Relaxed structures from a DFT study of these cases:
- a 2-atom In cluster on Cu(111)
- a single In adatom on Cu(111)
- a 3-atom In cluster on Cu(111)
- a 4-atom In cluster on Cu(111)

They can include metastable forms and reference structures, such as a clean host or a free molecule. Learned potentials proposed many of the starting structures, and made any amorphous part.

A slab (Cu64In4), relaxed in r2SCAN+rVV10 with the first 32 atoms held:
68
Lattice="10.0709 0 0 5.0354 8.7217 0 0 0 24.7" pbc="T T F"
Cu 1.259 0.727 2
Cu 3.777 0.727 2
Cu 6.294 0.727 2
Cu 8.812 0.727 2
Cu 2.518 2.907 2
Cu 5.035 2.907 2
Cu 7.553 2.907 2
Cu 10.071 2.907 2
Cu 3.777 5.088 2
Cu 6.294 5.088 2
Cu 8.812 5.088 2
Cu 11.33 5.088 2
Cu 5.035 7.268 2
Cu 7.553 7.268 2
Cu 10.071 7.268 2
Cu 12.589 7.268 2
Cu 2.518 1.454 4.056
Cu 5.035 1.454 4.056
Cu 7.553 1.454 4.056
Cu 10.071 1.454 4.056
Cu 3.777 3.634 4.056
Cu 6.294 3.634 4.056
Cu 8.812 3.634 4.056
Cu 11.33 3.634 4.056
Cu 5.035 5.814 4.056
Cu 7.553 5.814 4.056
Cu 10.071 5.814 4.056
Cu 12.589 5.814 4.056
Cu 6.294 7.995 4.056
Cu 8.812 7.995 4.056
Cu 11.33 7.995 4.056
Cu 13.848 7.995 4.056
Cu 0.006 0.007 6.095
Cu 2.518 0.009 6.093
Cu 5.032 0.003 6.108
Cu 7.557 0.009 6.092
Cu 1.262 2.18 6.124
Cu 3.77 2.177 6.094
Cu 6.307 2.184 6.089
Cu 8.816 2.18 6.108
Cu 2.516 4.354 6.094
Cu 5.025 4.354 6.06
Cu 7.55 4.364 6.085
Cu 10.074 4.359 6.107
Cu 8.817 6.53 6.088
Cu 11.324 6.535 6.091
Cu 13.841 6.546 6.067
Cu 6.296 6.555 6.06
Cu 6.3 0.727 8.134
Cu 5.059 2.874 8.092
Cu 10.077 2.905 8.145
Cu 3.758 5.1 8.104
Cu 6.244 5.117 8.066
Cu 5.019 7.28 8.103
Cu 7.595 7.265 8.091
Cu 10.075 7.265 8.134
Cu 12.553 7.29 8.108
Cu 1.27 0.719 8.184
Cu 3.78 0.726 8.166
Cu 8.814 0.727 8.157
Cu 2.533 2.905 8.185
Cu 7.562 2.91 8.161
Cu 8.817 5.08 8.157
Cu 11.331 5.088 8.155
In 4.214 3.717 10.409
In 7.282 4.542 10.405
In 13.635 6.681 10.416
In 6.453 7.609 10.408

A slab (Cu64In4), relaxed in RPBE with the first 32 atoms held:
68
Lattice="10.3891 0 0 5.1946 8.9972 0 0 0 25.4805" pbc="T T F"
Cu 1.299 0.75 2.063
Cu 3.896 0.75 2.063
Cu 6.493 0.75 2.063
Cu 9.091 0.75 2.063
Cu 2.598 2.999 2.063
Cu 5.194 2.999 2.063
Cu 7.792 2.999 2.063
Cu 10.389 2.999 2.063
Cu 3.896 5.249 2.063
Cu 6.493 5.249 2.063
Cu 9.091 5.249 2.063
Cu 11.688 5.249 2.063
Cu 5.194 7.498 2.063
Cu 7.792 7.498 2.063
Cu 10.389 7.498 2.063
Cu 12.987 7.498 2.063
Cu 2.598 1.5 4.184
Cu 5.194 1.5 4.184
Cu 7.792 1.5 4.184
Cu 10.389 1.5 4.184
Cu 3.896 3.749 4.184
Cu 6.493 3.749 4.184
Cu 9.091 3.749 4.184
Cu 11.688 3.749 4.184
Cu 5.194 5.998 4.184
Cu 7.792 5.998 4.184
Cu 10.389 5.998 4.184
Cu 12.987 5.998 4.184
Cu 6.493 8.248 4.184
Cu 9.091 8.248 4.184
Cu 11.688 8.248 4.184
Cu 14.286 8.248 4.184
Cu 0.001 0 6.306
Cu 2.591 -0.001 6.277
Cu 5.206 0.005 6.273
Cu 7.793 -0.001 6.291
Cu 1.3 2.245 6.28
Cu 3.886 2.245 6.253
Cu 9.093 2.248 6.287
Cu 6.485 2.254 6.274
Cu 5.194 4.508 6.253
Cu 7.793 4.487 6.272
Cu 10.383 4.493 6.274
Cu 12.981 4.502 6.257
Cu 3.9 6.749 6.28
Cu 6.49 6.752 6.278
Cu 9.086 6.751 6.287
Cu 11.69 6.756 6.274
Cu 3.914 0.716 8.344
Cu 5.142 3.026 8.344
Cu 6.532 5.245 8.348
Cu 9.093 0.75 8.385
Cu 1.314 0.751 8.426
Cu 6.498 0.754 8.407
Cu 2.578 3.012 8.369
Cu 7.799 2.994 8.396
Cu 10.392 3.001 8.398
Cu 9.092 5.246 8.372
Cu 3.878 5.256 8.367
Cu 11.65 5.271 8.353
Cu 5.202 7.489 8.423
Cu 7.792 7.496 8.399
Cu 10.393 7.499 8.372
Cu 12.987 7.496 8.399
In 3.14 1.623 10.774
In 6.316 2.45 10.761
In 12.711 4.672 10.778
In 5.348 5.603 10.768

A slab (Cu64In4), relaxed in PBEsol with the first 32 atoms held:
68
Lattice="10.08 0 0 5.04 8.7295 0 0 0 24.7222" pbc="T T F"
Cu 1.26 0.728 2.002
Cu 3.78 0.728 2.002
Cu 6.3 0.728 2.002
Cu 8.82 0.728 2.002
Cu 2.52 2.91 2.002
Cu 5.04 2.91 2.002
Cu 7.56 2.91 2.002
Cu 10.08 2.91 2.002
Cu 3.78 5.093 2.002
Cu 6.3 5.093 2.002
Cu 8.82 5.093 2.002
Cu 11.34 5.093 2.002
Cu 5.04 7.275 2.002
Cu 7.56 7.275 2.002
Cu 10.08 7.275 2.002
Cu 12.6 7.275 2.002
Cu 2.52 1.455 4.06
Cu 5.04 1.455 4.06
Cu 7.56 1.455 4.06
Cu 10.08 1.455 4.06
Cu 3.78 3.637 4.06
Cu 6.3 3.637 4.06
Cu 8.82 3.637 4.06
Cu 11.34 3.637 4.06
Cu 5.04 5.819 4.06
Cu 7.56 5.819 4.06
Cu 10.08 5.819 4.06
Cu 12.6 5.819 4.06
Cu 6.3 8.002 4.06
Cu 8.82 8.002 4.06
Cu 11.34 8.002 4.06
Cu 13.861 8.002 4.06
Cu 0.001 -0.001 6.129
Cu 5.052 0.003 6.092
Cu 7.562 0 6.113
Cu 1.256 2.175 6.099
Cu 3.769 2.175 6.066
Cu 6.295 2.184 6.092
Cu 8.823 2.179 6.109
Cu 5.041 4.376 6.067
Cu 7.563 4.353 6.091
Cu 10.073 4.358 6.095
Cu 12.591 4.369 6.071
Cu 8.816 6.55 6.11
Cu 3.784 6.554 6.098
Cu 6.297 6.554 6.098
Cu 11.342 6.557 6.095
Cu 7.551 8.726 6.098
Cu 3.799 0.691 8.095
Cu 2.495 2.922 8.107
Cu 4.985 2.937 8.079
Cu 3.76 5.104 8.104
Cu 6.341 5.087 8.098
Cu 8.822 5.09 8.138
Cu 11.299 5.116 8.109
Cu 10.083 7.275 8.137
Cu 1.275 0.726 8.192
Cu 6.306 0.729 8.168
Cu 8.823 0.726 8.151
Cu 7.57 2.904 8.155
Cu 10.082 2.911 8.163
Cu 5.048 7.266 8.189
Cu 7.561 7.271 8.165
Cu 12.6 7.273 8.164
In 3.06 1.601 10.414
In 6.102 2.391 10.4
In 12.365 4.518 10.414
In 5.175 5.411 10.408
